Relaxed structures from a DFT study of these cases:
- bis(ethylcyclopentadienyl)ruthenium adsorbed on amorphous MoO3 with 4.1 OH per nm² (a model of molybdenum's native oxide)
- the reaction O-H* + Ru(EtCp)2 → O-Ru(EtCp)* + EtCpH (Ru(EtCp)2 = bis(ethylcyclopentadienyl)ruthenium) on amorphous MoO3 with 4.1 OH per nm² (a model of molybdenum's native oxide)
- the reaction Ru(EtCp)2 → C14H17Ru* + H* (by C-H scission; Ru(EtCp)2 = bis(ethylcyclopentadienyl)ruthenium) on amorphous MoO3 with 4.1 OH per nm² (a model of molybdenum's native oxide)

They can include metastable forms and reference structures, such as a clean host or a free molecule. Learned potentials proposed many of the starting structures, and made any amorphous part.

A slab (C14H24Mo24O75Ru), relaxed in r2SCAN+rVV10 with the first 43 atoms held:
138
Lattice="13 0 0 -6.5 11.2583 0 0 0 35" pbc="T T F"
O -2.15 4.494 6
O -0.95 9.185 7.228
O 8.567 1.091 7.396
Mo -2.117 4.834 7.626
O -1.539 6.527 7.747
O 6.435 5.624 7.984
O 9.152 5.327 8.115
O -0.499 4.086 8.322
O 10.257 3.019 8.43
O 5.812 8.746 8.506
O 2.169 2.164 8.592
O 3.189 4.625 8.637
Mo -1.074 8.255 8.609
O 0.763 7.199 8.722
Mo 8.962 1.84 8.828
O 2.924 8.847 8.979
O 7.749 3.328 9.081
Mo 7.602 5.463 9.164
O -2.623 8.65 9.317
O 4.824 2.537 9.488
Mo 2.947 3.269 9.6
O 0.022 9.267 9.84
O 9.829 0.616 9.915
O -0.38 1.605 9.936
O 7.693 7.056 9.885
Mo 1.635 8.255 9.87
Mo -0.29 3.282 9.985
O -5.095 9.765 10.029
O 7.378 1.193 10.089
Mo 6.277 8.704 10.109
O -2.503 11.09 10.23
Mo 6.331 2.698 10.397
O 1.331 3.843 10.587
O 6.424 4.612 10.554
O -1.199 6.78 10.633
O 5.244 7.024 10.683
O 5.21 9.742 10.908
Mo -3.538 9.984 10.949
O 9.081 5.018 10.977
O -1.529 3.874 11.064
O 2.178 7.141 11.236
O 3.85 4.557 11.278
O 2.118 9.838 11.312
O 3.026 2.055 11.443
Mo 9.038 0.247 11.63
O 9.099 2.452 11.73
Mo 4.907 5.762 11.888
O -2.702 8.593 11.998
O 6.005 2.44 12.056
Mo 9.672 4.051 12.29
Mo -1.494 7.241 12.253
O -4.11 10.891 12.339
O 7.123 8.248 12.413
O 10.341 0.178 12.668
O 0.171 7.759 12.755
O 7.582 0.498 12.893
O -2.135 5.764 12.951
Mo 2.809 1.707 13.135
O 0.88 2.02 13.093
O 6.117 5.13 13.063
O 3.91 6.679 13.09
Mo 1.986 7.128 13.213
O 4.57 0.775 13.463
O 11.154 3.147 13.489
O 8.622 4.405 13.644
O 3.329 3.133 13.855
Mo 6.263 1.12 13.974
O 1.484 5.704 13.96
Mo 7.159 8.35 14.142
Mo -0.489 2.333 14.278
O 2.252 8.351 14.388
O -1.802 7.991 14.48
O 6.548 2.745 14.639
O -4.297 9.006 14.732
O 5.847 9.343 14.754
O 12.003 0.794 14.929
Mo 6.655 4.714 14.904
O 7.114 6.706 14.914
O 2.367 0.749 14.953
H 3.006 9.534 15.035
O 6.387 0.103 15.344
O 0.125 3.315 15.546
O 3.466 10.3 15.493
O 5.224 4.858 15.727
H 8.512 6.605 15.872
Mo -2.642 8.321 15.923
H -1.469 10.74 15.957
H -0.669 4.564 16.093
O -3.578 6.564 16.24
O -2.322 10.291 16.2
O 7.944 4.446 16.338
O -1.362 5.246 16.341
H 1.063 8.586 16.314
O 10.329 2.98 16.353
Mo 5.036 10.541 16.365
Mo -4.212 11.126 16.5
O -5.984 10.885 16.655
Mo 9.714 4.53 16.825
H 2.352 5.001 16.822
H -0.976 5.995 16.84
H 10.778 1.539 17.086
O -1.499 7.758 17.336
O -4.065 9.214 17.33
C 0.845 8.59 17.371
O 5.117 9.231 17.415
O 11.025 0.651 17.47
H -4.92 8.825 17.546
H 4.46 6.71 17.61
O 2.673 0.973 17.693
C 2.141 5.141 17.873
C -0.395 8.211 17.976
H 0.12 4.2 18.128
H 2.709 9.376 18.321
H 5.065 5.299 18.447
C 1.699 9.014 18.431
O 9.738 4.568 18.499
C 0.954 4.734 18.554
C 4.432 6.186 18.569
C 3.034 5.721 18.831
Ru 1.191 6.922 18.757
H 6.011 7.405 19.406
C -0.319 8.36 19.402
H -2.694 9.754 19.53
C 5.007 7.069 19.667
C 0.987 8.88 19.666
H 4.389 7.956 19.821
C 1.088 5.082 19.93
H -2.085 7.356 20
C 2.37 5.683 20.101
C -1.452 8.174 20.354
C -2.283 9.453 20.495
H 5.075 6.53 20.615
H 1.371 9.129 20.645
H 0.357 4.903 20.703
H -1.671 10.275 20.87
H 2.771 6.056 21.031
H -3.114 9.303 21.186
H -1.058 7.871 21.327

A slab (C7H14Mo24O75Ru), relaxed in r2SCAN+rVV10 with the first 43 atoms held:
121
Lattice="13 0 0 -6.5 11.2583 0 0 0 35" pbc="T T F"
O -2.151 4.494 6
O -0.95 9.185 7.228
O 8.567 1.091 7.396
Mo -2.117 4.834 7.626
O -1.539 6.527 7.747
O 6.435 5.624 7.984
O 9.152 5.327 8.115
O -0.499 4.087 8.322
O 10.257 3.019 8.429
O 5.813 8.746 8.506
O 2.169 2.164 8.592
O 3.189 4.625 8.637
Mo -1.074 8.255 8.609
O 0.763 7.199 8.722
Mo 8.963 1.84 8.828
O 2.924 8.847 8.979
O 7.749 3.328 9.081
Mo 7.602 5.463 9.164
O -2.623 8.65 9.317
O 4.824 2.537 9.488
Mo 2.947 3.269 9.6
O 0.022 9.267 9.84
O 9.829 0.616 9.915
O -0.38 1.605 9.936
O 7.693 7.056 9.885
Mo 1.635 8.255 9.87
Mo -0.291 3.282 9.985
O -5.095 9.765 10.029
O 7.378 1.193 10.089
Mo 6.277 8.704 10.109
O -2.503 11.09 10.23
Mo 6.331 2.698 10.397
O 1.331 3.843 10.587
O 6.424 4.612 10.554
O -1.199 6.78 10.633
O 5.244 7.024 10.683
O 5.21 9.742 10.908
Mo -3.538 9.984 10.949
O 9.081 5.018 10.977
O -1.529 3.874 11.064
O 2.178 7.141 11.236
O 3.85 4.557 11.278
O 2.118 9.838 11.312
O 3.038 2.056 11.451
Mo 9.031 0.248 11.626
O 9.099 2.452 11.702
Mo 4.902 5.765 11.889
O -2.706 8.591 11.983
O 5.97 2.436 12.053
Mo 9.679 4.044 12.276
Mo -1.502 7.232 12.256
O 7.175 8.293 12.346
O -4.086 10.908 12.345
O 10.33 0.187 12.669
O 7.56 0.528 12.849
O 0.162 7.742 12.757
O -2.127 5.742 12.945
Mo 2.791 1.714 13.138
O 0.883 2.087 13.095
O 6.116 5.147 13.083
O 3.903 6.672 13.086
Mo 1.954 7.055 13.217
O 11.096 3.065 13.541
O 4.556 0.732 13.621
O 8.608 4.391 13.608
O 1.459 5.57 13.834
O 3.375 3.11 13.868
Mo 6.3 1.168 13.996
Mo 7.119 8.396 14.077
Mo -0.529 2.239 14.29
O -1.842 8.009 14.439
O 2.173 8.174 14.496
O 6.578 2.82 14.64
O 5.69 9.263 14.619
O 7.228 6.74 14.84
O -4.463 9.172 14.757
O 11.983 0.674 14.887
O 2.18 0.776 14.913
Mo 6.75 4.766 14.893
H -2.195 10.751 14.922
H 2.821 9.491 15.096
O 6.581 0.193 15.335
O 3.282 10.302 15.458
O -0.071 3.156 15.667
O 5.361 4.947 15.782
H 8.54 6.879 15.787
O -2.419 10.382 15.805
Mo -2.425 8.384 16.013
H -0.986 4.549 16.053
O 8.07 4.588 16.259
O -1.632 5.259 16.286
O -3.624 6.886 16.323
Mo 4.906 10.347 16.287
Mo -4.331 11.053 16.398
O -6.041 10.651 16.65
Mo 9.729 4.807 17.061
O -1.164 8.084 17.063
O 4.934 8.936 17.203
O 10.177 3.089 17.328
O -3.786 9.307 17.385
O 11.099 0.373 17.495
O 2.559 0.881 17.626
H -4.512 8.751 17.691
Ru 11.405 2.05 18.43
H 1.267 2.317 18.541
O 9.576 5.398 18.636
H -0.245 4.549 18.731
C 0.39 2.437 19.16
H -5.632 11.018 19.234
C -0.416 3.626 19.265
H 5.003 10.224 19.717
C -0.17 1.427 19.996
C 0.342 0.034 20.15
C -1.506 3.338 20.129
H 10.674 4 20.361
C 11.618 1.964 20.542
C 5.775 10.257 20.487
H 6.221 9.265 20.552
H 1.107 0.055 20.936
H 10.918 1.435 21.17
H 5.299 10.466 21.447

A slab (C7H14Mo24O75Ru), relaxed in r2SCAN+rVV10 with the first 43 atoms held:
121
Lattice="13 0 0 -6.5 11.2583 0 0 0 35" pbc="T T F"
O -2.15 4.494 6
O -0.95 9.185 7.229
O 8.567 1.091 7.396
Mo -2.117 4.834 7.626
O -1.539 6.527 7.747
O 6.435 5.624 7.984
O 9.152 5.327 8.115
O -0.499 4.086 8.322
O 10.257 3.019 8.43
O 5.812 8.746 8.506
O 2.169 2.164 8.592
O 3.189 4.625 8.637
Mo -1.074 8.255 8.609
O 0.763 7.199 8.722
Mo 8.962 1.84 8.828
O 2.924 8.847 8.979
O 7.749 3.328 9.081
Mo 7.602 5.463 9.164
O -2.623 8.65 9.317
O 4.824 2.537 9.488
Mo 2.947 3.269 9.6
O 0.022 9.267 9.84
O 9.829 0.616 9.915
O -0.38 1.605 9.937
O 7.693 7.056 9.885
Mo 1.635 8.255 9.87
Mo -0.29 3.282 9.985
O -5.095 9.765 10.029
O 7.378 1.193 10.089
Mo 6.277 8.704 10.109
O -2.503 11.09 10.23
Mo 6.331 2.698 10.397
O 1.331 3.843 10.587
O 6.424 4.612 10.554
O -1.199 6.78 10.633
O 5.244 7.024 10.683
O 5.21 9.742 10.908
Mo -3.538 9.984 10.949
O 9.081 5.018 10.977
O -1.529 3.874 11.064
O 2.178 7.141 11.236
O 3.85 4.557 11.278
O 2.118 9.838 11.312
O 3.031 2.064 11.46
Mo 9.034 0.246 11.621
O 9.128 2.453 11.707
Mo 4.903 5.765 11.891
O -2.711 8.583 11.983
O 5.98 2.433 12.053
Mo 9.694 4.05 12.271
Mo -1.498 7.229 12.257
O -4.086 10.921 12.336
O 7.132 8.307 12.357
O 10.336 0.173 12.656
O 0.164 7.748 12.743
O 7.581 0.536 12.857
O -2.108 5.725 12.941
O 6.12 5.153 13.076
O 3.9 6.672 13.092
Mo 2.855 1.74 13.159
O 0.958 2.257 13.21
Mo 1.963 7.077 13.222
O 4.578 0.71 13.606
O 11.138 3.028 13.58
O 8.627 4.379 13.609
O 3.506 3.122 13.857
O 1.455 5.611 13.885
Mo 6.321 1.162 14.006
Mo 7.112 8.38 14.09
Mo -0.505 2.186 14.323
O -1.824 7.995 14.422
O 2.176 8.234 14.463
O 12.106 0.532 14.594
O 6.584 2.807 14.65
O 5.656 9.149 14.716
O -4.474 9.189 14.734
O 7.295 6.718 14.818
O 2.224 0.789 14.893
Mo 6.768 4.763 14.892
H -2.169 10.721 14.875
H 2.815 9.593 15.086
O 6.593 0.177 15.339
O 3.285 10.405 15.417
H 8.564 6.877 15.738
O 5.387 4.966 15.789
O -2.391 10.359 15.763
O -0.267 2.828 15.958
Mo -2.387 8.368 16.003
H -0.983 4.619 16.064
O -1.636 5.332 16.183
Mo 4.915 10.419 16.246
O 8.098 4.563 16.272
O -3.612 6.897 16.3
Mo -4.295 11.03 16.36
O -6.003 10.634 16.59
Mo 9.748 4.84 17.042
O -1.118 8.079 17.046
O 11.297 0.637 17.203
O 10.304 3.179 17.308
O 4.823 9.153 17.354
O -3.744 9.297 17.364
O 2.601 0.843 17.6
H -4.46 8.736 17.681
Ru -0.954 2.37 17.937
O 9.604 5.473 18.609
H 1.793 2.539 18.682
H 0.397 4.863 18.702
C 0.809 2.686 19.099
C 0.073 3.916 19.108
H -5.56 11.124 19.121
H 4.982 10.587 19.557
C 0.007 1.662 19.728
C -1.176 3.65 19.717
H -1.997 4.351 19.784
C 0.4 0.246 19.988
C -1.243 2.272 20.081
C 5.737 10.589 20.344
H 10.916 1.78 20.541
H 6.086 9.564 20.464
H 1.134 0.262 20.803
H 5.263 10.888 21.28

A slab (C14H24Mo24O75Ru), relaxed in r2SCAN+rVV10 with the first 43 atoms held:
138
Lattice="13 0 0 -6.5 11.2583 0 0 0 35" pbc="T T F"
O -2.15 4.494 6
O -0.95 9.185 7.228
O 8.567 1.091 7.396
Mo -2.117 4.834 7.626
O -1.539 6.527 7.747
O 6.435 5.624 7.984
O 9.152 5.327 8.115
O -0.499 4.086 8.322
O 10.257 3.019 8.43
O 5.812 8.746 8.506
O 2.169 2.164 8.592
O 3.189 4.625 8.637
Mo -1.074 8.255 8.609
O 0.763 7.199 8.722
Mo 8.962 1.84 8.828
O 2.924 8.847 8.979
O 7.749 3.328 9.081
Mo 7.602 5.463 9.164
O -2.623 8.65 9.317
O 4.824 2.537 9.488
Mo 2.947 3.269 9.6
O 0.022 9.267 9.84
O 9.829 0.616 9.915
O -0.38 1.605 9.936
O 7.693 7.056 9.885
Mo 1.635 8.255 9.87
Mo -0.29 3.282 9.985
O -5.095 9.765 10.029
O 7.378 1.193 10.089
Mo 6.277 8.704 10.109
O -2.503 11.09 10.23
Mo 6.331 2.698 10.397
O 1.331 3.843 10.587
O 6.424 4.612 10.554
O -1.199 6.78 10.633
O 5.244 7.024 10.683
O 5.21 9.742 10.908
Mo -3.538 9.984 10.949
O 9.081 5.018 10.977
O -1.529 3.874 11.064
O 2.178 7.141 11.236
O 3.85 4.557 11.278
O 2.118 9.838 11.312
O 3.02 2.056 11.441
Mo 9.033 0.25 11.631
O 9.091 2.449 11.717
Mo 4.913 5.759 11.888
O -2.698 8.596 12.008
O 6.003 2.443 12.056
Mo 9.669 4.045 12.288
Mo -1.499 7.233 12.254
O -4.108 10.893 12.337
O 7.138 8.268 12.436
O 10.334 0.181 12.673
O 0.156 7.75 12.768
O 7.576 0.507 12.892
O -2.135 5.751 12.953
Mo 2.792 1.713 13.131
O 0.864 2.011 13.092
O 6.119 5.141 13.07
O 3.92 6.688 13.088
Mo 2.007 7.157 13.198
O 4.561 0.789 13.475
O 11.129 3.112 13.49
O 8.61 4.386 13.635
O 3.308 3.138 13.855
Mo 6.257 1.132 13.975
O 1.508 5.756 13.996
Mo 7.189 8.346 14.167
Mo -0.512 2.3 14.281
O 2.262 8.429 14.316
O -1.835 7.949 14.533
O 6.532 2.758 14.645
O -4.287 9.033 14.764
O 5.851 9.292 14.809
O 2.34 0.755 14.947
O 11.997 0.76 14.941
Mo 6.684 4.723 14.912
O 7.202 6.691 14.914
H 2.981 9.543 15.072
O 6.389 0.118 15.348
O 0.091 3.284 15.551
O 3.475 10.27 15.56
O 5.261 4.919 15.74
H 8.597 6.555 15.926
H 0.714 6.852 15.877
H -1.469 10.759 15.92
Mo -2.608 8.308 16.001
O -2.324 10.305 16.15
O 7.962 4.433 16.347
H -0.694 4.464 16.296
O -3.506 6.509 16.324
O 10.313 2.949 16.385
Mo 5.051 10.497 16.414
Mo -4.201 11.114 16.481
O -1.291 5.151 16.711
O -5.968 10.845 16.666
C 0.893 7.372 16.803
Mo 9.711 4.48 16.925
H 3.12 7.421 16.981
H 10.808 1.509 17.109
H -0.75 5.596 17.43
C 2.154 7.681 17.387
O -1.439 7.912 17.431
O -4.027 9.208 17.352
O 11.073 0.633 17.504
O 5.12 9.203 17.485
H 3.478 4.202 17.56
H -4.879 8.812 17.568
O 2.684 0.971 17.67
C -0.113 7.931 17.658
H 0.86 3.583 17.9
H 5.655 4.93 18.49
H -1.119 10.77 18.5
C 3.598 4.288 18.643
O 9.634 4.435 18.601
H 4.501 6.262 18.624
C 1.916 8.397 18.602
C 1.004 4.212 18.766
Ru 1.041 6.414 18.759
C 0.505 8.544 18.797
H 3.859 3.283 18.994
C 4.73 5.252 18.971
H 6.951 0.017 19.13
C 2.277 4.652 19.244
H 2.678 8.767 19.273
C -0.479 10.764 19.385
H -1.072 4.492 19.583
C -0.014 4.694 19.651
C -0.208 9.329 19.846
H 4.917 5.299 20.046
H -1.154 8.834 20.083
H 5.517 0.077 20.166
C 2.032 5.423 20.426
C 0.626 5.452 20.676
H 0.39 9.332 20.76
H 2.785 5.916 21.022
H 0.136 5.948 21.499
